Relaxed structures from a DFT study of the Σ49 (853)[-111] symmetric tilt grain boundary in fcc Al

They can include metastable forms and reference structures, such as a clean host or a free molecule. Learned potentials proposed many of the starting structures, and made any amorphous part.

One form of the boundary (Al134), relaxed in r2SCAN:
134
Lattice="6.9189 0 0 2.3063 11.4157 0 0 0 27.9038" pbc="T T T"
Al 3.664 2.262 0.206
Al 1.356 6.581 0.395
Al 5.963 10.882 0.612
Al 1.343 3.767 0.81
Al 5.962 8.11 1.03
Al 1.353 0.992 1.226
Al 5.969 5.318 1.394
Al 3.671 9.613 1.642
Al 5.961 2.493 1.82
Al 3.654 6.808 2.028
Al 8.277 11.113 2.22
Al 3.654 4.021 2.411
Al 8.268 8.35 2.574
Al 3.657 1.198 2.837
Al 1.357 5.496 3.009
Al 5.97 9.869 3.341
Al 1.327 2.748 3.506
Al 5.945 7.076 3.669
Al 3.691 11.391 3.853
Al 5.967 4.298 3.959
Al 3.683 8.54 4.267
Al 5.966 1.383 4.429
Al 3.66 5.762 4.715
Al 3.648 2.926 4.944
Al 8.277 10.052 4.858
Al 8.293 7.257 5.036
Al 3.852 0.207 5.858
Al 1.472 4.534 5.908
Al 5.949 8.745 6.14
Al 1.327 1.628 6.236
Al 5.879 5.949 6.297
Al 3.709 10.307 6.344
Al 6.031 3.212 6.376
Al 3.364 2.936 7.569
Al 7.965 7.21 7.552
Al 7.979 10.02 7.594
Al 3.344 5.75 7.692
Al 5.496 1.275 8.091
Al 3.326 8.516 8.321
Al 5.561 4.342 8.662
Al 3.275 11.411 8.723
Al 0.915 2.76 8.909
Al 5.583 7.09 8.865
Al 5.604 9.891 9.098
Al 7.908 5.481 9.562
Al 3.248 1.21 9.71
Al 7.881 8.359 9.97
Al 3.244 4.019 10.118
Al 7.871 11.097 10.321
Al 3.271 6.794 10.515
Al 5.576 2.486 10.718
Al 3.29 9.616 10.905
Al 5.575 5.33 11.178
Al 0.951 1.008 11.314
Al 5.572 8.119 11.503
Al 0.947 3.76 11.734
Al 5.568 10.883 11.915
Al 7.882 6.586 12.146
Al 3.269 2.265 12.325
Al 7.883 9.385 12.554
Al 3.258 5.058 12.747
Al 5.565 0.754 12.949
Al 3.268 7.867 13.137
Al 5.561 3.547 13.356
Al 3.264 10.665 13.543
Al 5.572 6.361 13.754
Al 0.949 2.031 13.946
Al 5.561 9.154 14.158
Al 7.87 4.835 14.347
Al 3.262 0.534 14.564
Al 7.882 7.649 14.762
Al 3.263 3.306 14.982
Al 7.872 10.424 15.178
Al 3.257 6.098 15.346
Al 5.554 1.803 15.594
Al 3.264 8.923 15.772
Al 5.571 4.607 15.98
Al 0.948 0.302 16.172
Al 5.572 7.394 16.363
Al 0.957 3.065 16.526
Al 5.568 10.218 16.789
Al 7.869 5.919 16.961
Al 3.255 1.547 17.293
Al 7.899 8.668 17.458
Al 3.28 4.339 17.621
Al 5.534 0.025 17.805
Al 3.258 7.118 17.91
Al 5.542 2.875 18.219
Al 3.26 10.033 18.381
Al 5.565 5.654 18.666
Al 0.948 1.364 18.81
Al 5.577 8.49 18.896
Al 0.933 4.158 18.988
Al 5.373 11.208 19.81
Al 7.753 6.881 19.86
Al 3.276 2.67 20.092
Al 3.346 5.467 20.249
Al 7.899 9.787 20.188
Al 5.516 1.109 20.296
Al 3.194 8.204 20.328
Al 1.246 1.396 21.546
Al 1.26 4.206 21.504
Al 5.861 8.48 21.521
Al 5.881 5.665 21.644
Al 3.73 10.14 22.042
Al 5.899 2.9 22.273
Al 3.664 7.073 22.614
Al 5.95 0.004 22.675
Al 3.642 4.325 22.817
Al 8.31 8.656 22.861
Al 3.621 1.525 23.05
Al 1.317 5.935 23.514
Al 5.977 10.206 23.662
Al 1.344 3.056 23.922
Al 5.981 7.397 24.07
Al 1.354 0.319 24.273
Al 5.954 4.622 24.467
Al 3.649 8.929 24.67
Al 5.936 1.799 24.857
Al 3.651 6.085 25.13
Al 8.274 10.408 25.266
Al 3.653 3.296 25.455
Al 8.278 7.656 25.686
Al 3.658 0.533 25.867
Al 1.344 4.83 26.098
Al 5.956 9.151 26.277
Al 1.343 2.03 26.506
Al 5.967 6.358 26.699
Al 3.66 10.662 26.901
Al 5.957 3.549 27.089
Al 3.664 7.869 27.308
Al 5.962 0.751 27.495
Al 3.653 5.054 27.706
Al 8.276 9.385 27.898

One form of the boundary (Al134), relaxed in r2SCAN:
134
Lattice="6.9189 0 0 2.3063 11.4157 0 0 0 27.8736" pbc="T T T"
Al 7.227 5.917 -0.001
Al 4.932 10.227 0.216
Al 7.231 3.114 0.374
Al 4.943 7.452 0.577
Al 0.313 0.302 0.81
Al 4.916 4.618 0.98
Al 2.64 8.933 1.222
Al 4.923 1.803 1.376
Al 2.61 6.159 1.564
Al 7.232 10.428 1.838
Al 2.613 3.31 1.973
Al 7.255 7.692 2.29
Al 2.598 0.555 2.484
Al 7.2 4.87 2.618
Al 4.971 9.211 2.897
Al 7.244 2.089 2.975
Al 4.924 6.426 3.107
Al 2.61 10.639 3.446
Al 4.916 3.5 3.572
Al 2.647 7.899 3.887
Al 4.896 0.735 3.974
Al 2.606 5.042 4.049
Al 7.357 9.449 4.815
Al 2.726 2.302 4.859
Al 7.307 6.611 4.943
Al 7.16 3.756 5.309
Al 4.801 10.83 5.277
Al 0.313 1.044 5.459
Al 4.945 5.343 5.511
Al 4.959 8.083 5.465
Al 4.465 0.728 6.63
Al 2.18 5.146 6.629
Al 2.1 7.945 6.687
Al 4.213 3.385 7.096
Al 8.888 10.587 7.241
Al 6.614 2.189 7.746
Al 4.298 6.552 7.698
Al 4.355 9.308 7.814
Al 6.578 4.952 7.91
Al 2.004 0.656 8.01
Al 6.669 7.776 8.311
Al 1.978 3.389 8.707
Al 6.616 10.503 8.852
Al 1.955 6.223 9.114
Al 4.282 1.838 9.318
Al 2.016 8.979 9.465
Al 4.3 4.663 9.696
Al 6.633 0.368 9.858
Al 4.313 7.535 10.157
Al 6.596 3.196 10.306
Al 4.311 10.316 10.455
Al 6.589 5.982 10.646
Al 1.982 1.647 10.888
Al 6.623 8.768 11.073
Al 1.99 4.457 11.298
Al 4.308 0.133 11.497
Al 1.99 7.254 11.714
Al 4.29 2.929 11.911
Al 8.922 10.056 12.097
Al 4.296 5.736 12.31
Al 6.596 1.428 12.513
Al 4.307 8.561 12.717
Al 6.6 4.227 12.908
Al 4.296 11.347 13.121
Al 6.602 7.024 13.298
Al 1.979 2.712 13.526
Al 6.618 9.836 13.715
Al 1.999 5.499 13.935
Al 4.294 1.189 14.153
Al 1.995 8.302 14.31
Al 4.283 3.963 14.514
Al 8.913 11.113 14.747
Al 4.309 6.798 14.916
Al 6.585 2.482 15.159
Al 4.302 9.613 15.313
Al 6.615 5.257 15.501
Al 1.993 0.988 15.775
Al 6.613 8.106 15.91
Al 1.97 3.723 16.227
Al 6.628 10.861 16.421
Al 2.026 6.545 16.554
Al 4.255 2.204 16.834
Al 1.981 9.327 16.912
Al 4.301 4.99 17.044
Al 6.615 0.777 17.383
Al 4.309 7.916 17.509
Al 6.578 3.517 17.824
Al 4.329 10.681 17.911
Al 6.62 6.374 17.985
Al 1.869 1.967 18.752
Al 6.499 9.114 18.796
Al 1.918 4.805 18.88
Al 4.425 0.585 19.214
Al 2.065 7.66 19.246
Al 4.267 3.332 19.402
Al 4.281 6.073 19.447
Al 8.912 10.372 19.396
Al 7.125 3.47 20.624
Al 7.046 6.269 20.566
Al 4.76 10.688 20.567
Al 5.012 8.03 21.033
Al 0.338 0.828 21.178
Al 4.927 4.863 21.635
Al 2.611 9.227 21.683
Al 4.87 2.107 21.75
Al 2.647 6.464 21.846
Al 7.222 10.76 21.947
Al 2.556 3.639 22.248
Al 7.248 8.027 22.644
Al 2.609 0.913 22.789
Al 7.27 5.193 23.051
Al 4.944 9.577 23.255
Al 7.209 2.437 23.402
Al 4.925 6.753 23.633
Al 2.592 11.048 23.795
Al 4.912 3.881 24.094
Al 2.629 8.22 24.243
Al 4.915 1.099 24.392
Al 2.636 5.434 24.583
Al 7.243 9.768 24.825
Al 2.602 2.647 25.009
Al 7.235 6.959 25.235
Al 4.917 11.283 25.434
Al 7.235 4.162 25.65
Al 4.935 8.487 25.848
Al 0.303 1.36 26.033
Al 4.929 5.68 26.246
Al 2.63 9.987 26.45
Al 4.919 2.854 26.654
Al 2.625 7.188 26.844
Al 4.929 0.069 27.058
Al 2.624 4.392 27.235
Al 7.246 8.704 27.463
Al 2.607 1.58 27.652

One form of the boundary (Al132), relaxed in r2SCAN:
132
Lattice="6.9189 0 0 2.3063 11.4157 0 0 0 27.4775" pbc="T T T"
Al 5.977 7.211 0.167
Al 1.364 0.11 0.382
Al 5.975 4.417 0.553
Al 3.67 8.724 0.788
Al 5.967 1.608 0.957
Al 3.66 5.944 1.197
Al 8.283 10.252 1.389
Al 3.67 3.158 1.56
Al 8.295 7.449 1.809
Al 3.665 0.334 1.985
Al 1.356 4.645 2.189
Al 5.982 8.948 2.386
Al 1.354 1.863 2.57
Al 5.968 6.184 2.74
Al 3.669 10.452 3.005
Al 5.979 3.331 3.166
Al 3.672 7.705 3.505
Al 5.95 0.585 3.665
Al 3.646 4.912 3.838
Al 8.313 9.229 4.016
Al 3.669 2.134 4.124
Al 1.386 6.374 4.434
Al 5.975 10.633 4.592
Al 1.357 3.597 4.872
Al 5.979 7.888 5.022
Al 1.352 0.767 5.107
Al 5.997 5.092 5.199
Al 3.856 9.459 6.011
Al 6.086 2.37 6.064
Al 3.648 6.583 6.297
Al 8.254 10.882 6.393
Al 3.73 1.046 6.541
Al 3.573 3.785 6.456
Al 8.328 8.144 6.508
Al 1.054 0.782 7.728
Al 5.653 5.048 7.711
Al 1.032 3.595 7.845
Al 5.671 7.858 7.754
Al 5.48 10.524 8.249
Al 7.93 6.354 8.48
Al 3.243 2.188 8.819
Al 7.878 9.258 8.879
Al 3.27 4.934 9.016
Al 5.517 0.604 9.059
Al 3.288 7.736 9.246
Al 5.593 3.319 9.72
Al 3.238 10.469 9.864
Al 5.565 6.198 10.125
Al 0.928 1.862 10.277
Al 5.557 8.934 10.476
Al 0.957 4.634 10.671
Al 3.261 0.331 10.869
Al 7.896 7.459 11.057
Al 3.259 3.176 11.333
Al 7.862 10.27 11.472
Al 3.256 5.959 11.657
Al 5.551 1.605 11.9
Al 3.255 8.728 12.062
Al 5.567 4.427 12.306
Al 0.953 0.115 12.476
Al 5.57 7.222 12.705
Al 0.941 2.909 12.912
Al 5.562 10.016 13.092
Al 7.869 5.711 13.296
Al 3.249 1.399 13.507
Al 7.871 8.512 13.689
Al 3.248 4.204 13.906
Al 7.861 11.305 14.12
Al 3.25 6.999 14.292
Al 5.555 2.692 14.527
Al 3.259 9.808 14.696
Al 5.566 5.472 14.936
Al 0.943 1.163 15.127
Al 5.555 8.258 15.299
Al 0.931 3.967 15.547
Al 5.561 11.081 15.723
Al 7.87 6.771 15.928
Al 3.244 2.468 16.125
Al 7.871 9.553 16.309
Al 3.257 5.231 16.479
Al 5.557 0.963 16.744
Al 3.247 8.084 16.905
Al 5.554 3.711 17.244
Al 3.275 10.831 17.404
Al 5.58 6.504 17.576
Al 0.913 2.187 17.754
Al 5.556 9.282 17.862
Al 7.839 5.042 18.173
Al 3.251 0.783 18.331
Al 7.868 7.819 18.611
Al 3.246 3.528 18.761
Al 7.873 10.649 18.845
Al 3.228 6.324 18.938
Al 5.369 1.957 19.75
Al 3.139 9.046 19.803
Al 5.578 4.833 20.036
Al 0.972 0.534 20.132
Al 0.897 3.272 20.247
Al 5.652 7.631 20.195
Al 5.496 10.37 20.28
Al 3.572 6.368 21.45
Al 3.554 3.558 21.492
Al 8.172 10.634 21.466
Al 8.193 7.821 21.583
Al 3.745 0.891 21.987
Al 1.295 5.061 22.218
Al 1.347 2.158 22.618
Al 5.982 9.228 22.557
Al 5.955 6.482 22.755
Al 3.708 10.812 22.798
Al 5.937 3.679 22.985
Al 3.633 8.096 23.459
Al 5.988 0.947 23.603
Al 3.66 5.218 23.864
Al 8.298 9.553 24.016
Al 3.668 2.481 24.214
Al 8.268 6.781 24.41
Al 5.964 11.085 24.608
Al 1.329 3.957 24.796
Al 5.967 8.24 25.072
Al 1.363 1.145 25.211
Al 5.97 5.457 25.396
Al 3.675 9.81 25.638
Al 5.97 2.688 25.8
Al 3.658 6.989 26.045
Al 8.272 11.3 26.214
Al 3.655 4.194 26.443
Al 8.284 8.507 26.651
Al 3.664 1.4 26.831
Al 1.356 5.705 27.035
Al 5.976 10.017 27.245
Al 1.355 2.904 27.428

One form of the boundary (Al138), relaxed in r2SCAN:
138
Lattice="6.9189 0 0 2.3063 11.4157 0 0 0 28.7773" pbc="T T T"
Al 5.82 7.267 0.051
Al 1.203 0.153 0.233
Al 5.818 4.482 0.421
Al 3.518 8.766 0.664
Al 5.803 1.664 0.829
Al 3.513 5.968 1.073
Al 8.121 10.269 1.25
Al 3.497 3.19 1.452
Al 8.129 7.511 1.669
Al 3.505 0.382 1.869
Al 1.21 4.706 2.065
Al 5.821 9.004 2.3
Al 1.184 1.885 2.451
Al 5.819 6.237 2.695
Al 3.513 10.533 2.853
Al 5.801 3.461 2.973
Al 3.528 7.699 3.309
Al 5.809 0.565 3.435
Al 3.502 4.953 3.794
Al 8.108 9.265 3.975
Al 3.475 2.146 4.064
Al 8.138 6.501 4.248
Al 5.853 10.745 4.546
Al 1.231 3.6 4.658
Al 5.847 7.978 5.057
Al 1.168 0.822 5.169
Al 5.832 5.152 5.256
Al 5.825 2.355 5.385
Al 3.527 9.461 5.354
Al 3.725 6.73 6.346
Al 3.506 1.09 6.63
Al 3.576 3.849 6.603
Al 8.147 8.155 6.635
Al 8.158 10.983 6.562
Al 1.316 5.379 6.657
Al 5.753 2.257 7.885
Al 3.438 9.338 7.914
Al 5.728 5.081 7.964
Al 1.115 0.731 8.054
Al 5.732 7.876 8.122
Al 1.141 3.529 8.588
Al 5.773 10.664 8.68
Al 8.019 6.439 9.044
Al 3.389 2.076 9.195
Al 8.006 9.187 9.278
Al 3.4 4.884 9.449
Al 5.723 0.474 9.821
Al 3.426 7.618 9.975
Al 5.706 3.388 10.279
Al 3.424 10.459 10.393
Al 5.707 6.159 10.546
Al 1.088 1.808 10.793
Al 5.724 8.925 10.94
Al 1.111 4.626 11.194
Al 3.413 0.305 11.378
Al 8.023 7.437 11.602
Al 3.401 3.116 11.799
Al 8.026 10.191 12.005
Al 3.412 5.886 12.192
Al 5.709 1.589 12.421
Al 3.421 8.69 12.588
Al 5.719 4.405 12.834
Al 1.109 0.077 13.015
Al 5.72 7.186 13.204
Al 1.098 2.876 13.422
Al 5.716 9.978 13.612
Al 8.021 5.668 13.825
Al 3.413 1.359 14.022
Al 8.032 8.461 14.223
Al 3.405 4.149 14.439
Al 8.022 11.263 14.622
Al 3.408 6.934 14.809
Al 5.708 2.65 15.053
Al 3.422 9.752 15.218
Al 5.712 5.448 15.462
Al 1.104 1.146 15.638
Al 5.729 8.225 15.84
Al 1.096 3.905 16.057
Al 5.72 11.034 16.257
Al 8.015 6.71 16.454
Al 3.404 2.412 16.689
Al 8.042 9.531 16.84
Al 3.406 5.179 17.083
Al 5.712 0.882 17.241
Al 3.424 7.955 17.361
Al 5.697 3.716 17.697
Al 3.416 10.85 17.824
Al 5.723 6.463 18.183
Al 1.117 2.15 18.364
Al 5.751 9.27 18.453
Al 1.087 4.915 18.637
Al 3.372 0.671 18.934
Al 7.994 7.816 19.047
Al 3.378 3.437 19.445
Al 3.393 6.264 19.645
Al 8.057 10.593 19.558
Al 5.698 1.955 19.743
Al 3.4 9.06 19.774
Al 5.5 4.686 20.734
Al 1.067 0.432 20.951
Al 1.078 3.261 21.024
Al 7.91 6.036 21.046
Al 5.65 7.567 20.992
Al 5.719 10.325 21.019
Al 5.788 2.077 22.302
Al 3.472 9.158 22.273
Al 3.497 6.335 22.352
Al 8.11 10.685 22.443
Al 3.493 3.54 22.51
Al 8.084 7.887 22.976
Al 3.452 0.752 23.068
Al 1.206 4.977 23.433
Al 5.836 9.34 23.584
Al 1.219 2.229 23.667
Al 5.826 6.532 23.838
Al 3.503 10.941 24.209
Al 5.799 3.798 24.364
Al 3.519 8.028 24.668
Al 5.802 0.957 24.782
Al 3.518 5.257 24.935
Al 8.137 9.607 25.182
Al 3.501 2.491 25.329
Al 8.114 6.79 25.583
Al 5.812 11.111 25.766
Al 1.202 3.979 25.991
Al 5.825 8.3 26.188
Al 1.2 1.225 26.393
Al 5.813 5.529 26.58
Al 3.516 9.827 26.81
Al 5.804 2.726 26.977
Al 3.506 7.01 27.223
Al 8.117 11.339 27.403
Al 3.505 4.23 27.593
Al 8.128 8.54 27.811
Al 3.509 1.438 28.001
Al 1.204 5.748 28.214
Al 5.812 10.057 28.411
Al 1.193 2.955 28.612

The cleaved cell (Al134), relaxed in r2SCAN:
134
Lattice="6.9189 0 0 2.3063 11.4157 0 0 0 40.8736" pbc="T T F"
Al 2.099 5.199 6.909
Al 4.38 0.881 7.102
Al 2.063 7.923 7.263
Al 4.301 3.617 7.422
Al 8.887 10.708 7.621
Al 4.356 6.436 7.866
Al 6.64 2.104 8.038
Al 4.307 9.189 8.224
Al 6.635 4.887 8.265
Al 1.999 0.56 8.469
Al 6.632 7.7 8.728
Al 2.009 3.341 8.986
Al 6.604 10.456 9.191
Al 2.026 6.167 9.467
Al 4.323 1.858 9.658
Al 2.013 8.97 9.855
Al 4.342 4.646 10.042
Al 6.642 0.339 10.248
Al 4.34 7.448 10.463
Al 6.642 3.149 10.625
Al 4.325 10.258 10.826
Al 6.631 5.927 10.986
Al 2.015 1.611 11.215
Al 6.636 8.729 11.424
Al 2.035 4.408 11.629
Al 4.338 0.111 11.833
Al 2.028 7.222 12.058
Al 4.336 2.904 12.268
Al 2.033 10.035 12.465
Al 4.341 5.713 12.665
Al 6.634 1.411 12.875
Al 4.336 8.531 13.064
Al 6.632 4.205 13.258
Al 4.328 11.331 13.475
Al 6.631 7.005 13.659
Al 2.009 2.697 13.882
Al 6.637 9.827 14.071
Al 2.025 5.483 14.291
Al 4.316 1.182 14.512
Al 2.018 8.29 14.669
Al 4.306 3.953 14.869
Al 8.932 11.109 15.108
Al 4.324 6.792 15.269
Al 6.599 2.481 15.517
Al 4.318 9.613 15.664
Al 6.628 5.253 15.858
Al 2.01 0.988 16.134
Al 6.625 8.104 16.262
Al 1.985 3.727 16.591
Al 6.643 10.862 16.782
Al 2.04 6.545 16.923
Al 4.268 2.21 17.19
Al 1.996 9.331 17.265
Al 4.313 4.999 17.399
Al 6.627 0.787 17.734
Al 4.323 7.933 17.87
Al 6.587 3.528 18.188
Al 6.623 6.386 18.344
Al 4.344 10.692 18.265
Al 1.875 1.979 19.125
Al 1.918 4.825 19.25
Al 6.508 9.138 19.162
Al 4.44 0.603 19.579
Al 2.067 7.674 19.603
Al 4.268 3.352 19.747
Al 8.927 10.384 19.734
Al 4.283 6.092 19.792
Al 7.032 6.298 20.92
Al 4.748 10.729 20.917
Al 7.104 3.5 20.976
Al 4.99 8.067 21.365
Al 0.307 0.857 21.512
Al 4.909 4.883 21.985
Al 2.587 9.25 22.029
Al 4.846 2.135 22.106
Al 2.626 6.488 22.196
Al 7.196 10.788 22.307
Al 2.529 3.67 22.59
Al 7.223 8.056 22.983
Al 2.583 0.941 23.133
Al 7.247 5.219 23.397
Al 4.917 9.598 23.595
Al 7.187 2.46 23.744
Al 4.902 6.769 23.977
Al 2.568 11.07 24.136
Al 4.892 3.901 24.452
Al 2.6 8.235 24.593
Al 4.893 1.12 24.734
Al 2.613 5.443 24.933
Al 7.219 9.789 25.165
Al 2.582 2.663 25.36
Al 7.214 6.97 25.583
Al 4.895 11.298 25.769
Al 7.218 4.166 25.998
Al 4.908 8.489 26.19
Al 0.284 1.373 26.384
Al 4.911 5.685 26.607
Al 2.607 9.999 26.792
Al 4.912 2.865 27.025
Al 2.61 7.185 27.207
Al 4.922 0.087 27.403
Al 2.619 4.399 27.599
Al 7.23 8.717 27.791
Al 2.608 1.602 27.999
Al 7.234 5.907 28.203
Al 4.924 10.225 28.405
Al 7.233 3.104 28.609
Al 4.923 7.424 28.816
Al 0.314 0.299 29.049
Al 4.929 4.604 29.253
Al 2.612 8.916 29.448
Al 4.911 1.796 29.67
Al 2.61 6.118 29.888
Al 7.222 10.446 30.052
Al 2.616 3.345 30.244
Al 7.235 7.646 30.41
Al 2.618 0.536 30.629
Al 7.236 4.843 30.831
Al 4.909 9.167 31.019
Al 7.22 2.051 31.215
Al 4.921 6.366 31.405
Al 2.581 10.651 31.689
Al 4.902 3.54 31.892
Al 2.609 7.898 32.147
Al 4.892 0.758 32.412
Al 2.605 5.089 32.609
Al 7.199 9.39 32.657
Al 2.612 2.307 32.839
Al 7.246 6.642 33.011
Al 4.863 10.903 33.266
Al 7.192 3.82 33.45
Al 4.955 8.128 33.613
Al 0.355 1.076 33.768
Al 4.99 5.402 33.965

The cleaved cell (Al134), relaxed in r2SCAN:
134
Lattice="6.9189 0 0 2.3063 11.4157 0 0 0 40.8736" pbc="T T F"
Al 4.375 0.891 6.716
Al 2.043 7.98 6.901
Al 4.335 3.611 7.067
Al 8.881 10.723 7.23
Al 4.248 6.391 7.414
Al 6.632 2.125 7.668
Al 4.301 9.209 7.844
Al 6.586 4.877 8.019
Al 1.991 0.576 8.069
Al 6.585 7.661 8.267
Al 1.99 3.382 8.544
Al 6.592 10.445 8.795
Al 1.96 6.141 8.983
Al 4.3 1.856 9.274
Al 1.984 8.96 9.463
Al 4.292 4.658 9.657
Al 6.613 0.335 9.85
Al 4.307 7.443 10.043
Al 6.616 3.135 10.273
Al 4.304 10.26 10.432
Al 6.602 5.938 10.623
Al 1.989 1.613 10.799
Al 6.602 8.716 11.018
Al 1.996 4.411 11.232
Al 4.31 0.1 11.437
Al 2.007 7.202 11.627
Al 4.304 2.903 11.864
Al 8.927 10.023 12.071
Al 4.308 5.714 12.264
Al 6.612 1.403 12.485
Al 4.309 8.518 12.662
Al 6.605 4.204 12.875
Al 4.304 11.328 13.079
Al 6.613 7.004 13.267
Al 1.988 2.69 13.482
Al 6.614 9.818 13.67
Al 2.002 5.483 13.891
Al 4.292 1.174 14.112
Al 1.997 8.284 14.266
Al 4.281 3.952 14.475
Al 8.906 11.1 14.711
Al 4.307 6.788 14.882
Al 6.579 2.472 15.121
Al 4.296 9.609 15.266
Al 6.612 5.25 15.467
Al 1.99 0.98 15.737
Al 6.609 8.102 15.873
Al 1.965 3.72 16.192
Al 6.621 10.86 16.382
Al 2.022 6.539 16.528
Al 4.251 2.204 16.793
Al 1.98 9.325 16.868
Al 4.297 4.99 17.006
Al 6.611 0.782 17.342
Al 4.305 7.924 17.477
Al 6.574 3.52 17.793
Al 4.322 10.689 17.873
Al 6.61 6.381 17.952
Al 1.862 1.974 18.725
Al 6.495 9.13 18.761
Al 1.909 4.813 18.853
Al 4.419 0.595 19.167
Al 2.058 7.663 19.21
Al 8.904 10.377 19.348
Al 4.257 3.341 19.358
Al 4.277 6.081 19.403
Al 7.037 6.273 20.527
Al 4.757 10.709 20.526
Al 7.099 3.478 20.575
Al 5.001 8.05 20.969
Al 0.323 0.839 21.12
Al 4.911 4.869 21.593
Al 2.6 9.229 21.634
Al 4.856 2.116 21.709
Al 2.634 6.465 21.806
Al 7.207 10.768 21.911
Al 2.536 3.651 22.18
Al 7.233 8.033 22.593
Al 2.597 0.927 22.739
Al 7.253 5.194 22.998
Al 4.931 9.577 23.201
Al 7.198 2.443 23.349
Al 4.913 6.751 23.583
Al 2.58 11.05 23.737
Al 4.902 3.877 24.055
Al 2.619 8.212 24.195
Al 4.906 1.095 24.338
Al 2.627 5.418 24.529
Al 7.233 9.763 24.775
Al 2.595 2.644 24.967
Al 7.232 6.944 25.187
Al 4.906 11.277 25.375
Al 7.231 4.148 25.6
Al 4.923 8.465 25.8
Al 0.297 1.356 25.99
Al 4.929 5.663 26.203
Al 2.621 9.977 26.392
Al 4.924 2.853 26.632
Al 2.624 7.163 26.806
Al 4.932 0.069 27.004
Al 2.631 4.382 27.204
Al 7.242 8.687 27.406
Al 2.618 1.581 27.603
Al 7.253 5.891 27.822
Al 4.94 10.201 28.011
Al 7.245 3.094 28.22
Al 4.947 7.399 28.413
Al 0.329 0.284 28.647
Al 4.947 4.588 28.849
Al 2.621 8.901 29.026
Al 4.924 1.775 29.273
Al 2.64 6.096 29.488
Al 7.235 10.423 29.659
Al 2.623 3.308 29.824
Al 7.246 7.616 30.07
Al 2.629 0.508 30.231
Al 7.242 4.855 30.484
Al 4.922 9.138 30.629
Al 7.234 2.041 30.822
Al 4.938 6.349 31.029
Al 2.596 10.647 31.283
Al 4.918 3.522 31.48
Al 2.623 7.895 31.672
Al 4.907 0.741 32.01
Al 2.613 5.013 32.103
Al 7.204 9.39 32.279
Al 2.631 2.275 32.432
Al 7.29 6.66 32.843
Al 4.879 10.905 32.867
Al 7.203 3.781 33.08
Al 4.932 8.151 33.229
Al 0.367 1.058 33.379
Al 4.983 5.326 33.569
Al 2.776 6.784 34.158
